Relaxed surfaces of TiAlSi (Cmcm)

Miller indices refer to the conventional cell with roughly a = 3.7 Å, b = 13.3 Å, c = 3.7 Å. A slab's termination, or an adsorbate's site, needn't be the most stable one. Unless it was free, the lattice is the bulk crystal's, which may come from another functional.

A (010) slab with OH added as an adsorbate (8 Al, 1 H, 1 O, 8 Si and 8 Ti atoms), relaxed in RPBE with the first 16 atoms held:
26
Lattice="3.6848 3.7638 0 -3.6848 3.7638 0 0 0 26.2305" pbc="T T F"
Si -2.764 3.764 6.189
Si 0.921 3.764 6.189
Ti -0.921 1.882 6.33
Ti -0.921 5.646 6.33
Al 0.921 1.882 8.499
Al -0.921 3.764 8.48
Al 2.764 3.764 8.48
Al 0.921 5.646 8.499
Ti -2.764 3.764 10.686
Ti 0.921 3.764 10.686
Si -0.921 1.882 10.957
Si -0.921 5.646 10.957
Si 0.921 1.882 12.773
Si 0.921 5.646 12.773
Ti -0.921 3.764 13.044
Ti 2.764 3.764 13.044
Al 0.921 3.687 15.231
Al -2.765 3.835 15.22
Al -0.988 1.877 15.259
Al -0.856 5.639 15.261
Ti 0.918 1.867 17.358
Si -0.933 3.743 17.426
Si 2.768 3.747 17.425
Ti 0.916 5.614 17.789
O 0.903 5.57 19.634
H 0.762 4.834 20.246

A (010) slab with OH added as an adsorbate (8 Al, 1 H, 1 O, 8 Si and 8 Ti atoms), relaxed in RPBE with the first 16 atoms held:
26
Lattice="3.6848 3.7638 0 -3.6848 3.7638 0 0 0 26.2305" pbc="T T F"
Si -2.764 3.764 6.189
Si 0.921 3.764 6.189
Ti -0.921 1.882 6.33
Ti -0.921 5.646 6.33
Al 0.921 1.882 8.499
Al -0.921 3.764 8.48
Al 2.764 3.764 8.48
Al 0.921 5.646 8.499
Ti -2.764 3.764 10.686
Ti 0.921 3.764 10.686
Si -0.921 1.882 10.957
Si -0.921 5.646 10.957
Si 0.921 1.882 12.773
Si 0.921 5.646 12.773
Ti -0.921 3.764 13.044
Ti 2.764 3.764 13.044
Al 0.918 4.194 15.15
Al -2.758 3.534 15.181
Al -0.607 1.936 15.283
Al -1.23 5.711 15.274
Si -0.328 3.557 17.471
Si 2.161 3.58 17.493
Ti 0.884 5.882 17.525
Ti 0.936 1.23 17.607
O -2.789 3.528 19.085
H -1.973 3.494 19.617

A (010) slab (8 Al, 8 Si and 8 Ti atoms), relaxed in RPBE with the first 16 atoms held:
24
Lattice="3.6848 3.7638 0 -3.6848 3.7638 0 0 0 26.2305" pbc="T T F"
Si -2.764 3.764 6.189
Si 0.921 3.764 6.189
Ti -0.921 1.882 6.33
Ti -0.921 5.646 6.33
Al 0.921 1.882 8.499
Al -0.921 3.764 8.48
Al 2.764 3.764 8.48
Al 0.921 5.646 8.499
Ti -2.764 3.764 10.686
Ti 0.921 3.764 10.686
Si -0.921 1.882 10.957
Si -0.921 5.646 10.957
Si 0.921 1.882 12.773
Si 0.921 5.646 12.773
Ti -0.921 3.764 13.044
Ti 2.764 3.764 13.044
Al -0.919 1.884 15.238
Al -2.763 3.766 15.247
Al 0.921 3.766 15.247
Al -0.922 5.648 15.238
Ti 0.922 1.885 17.402
Ti 0.922 5.651 17.406
Si -0.92 3.767 17.54
Si 2.764 3.767 17.541
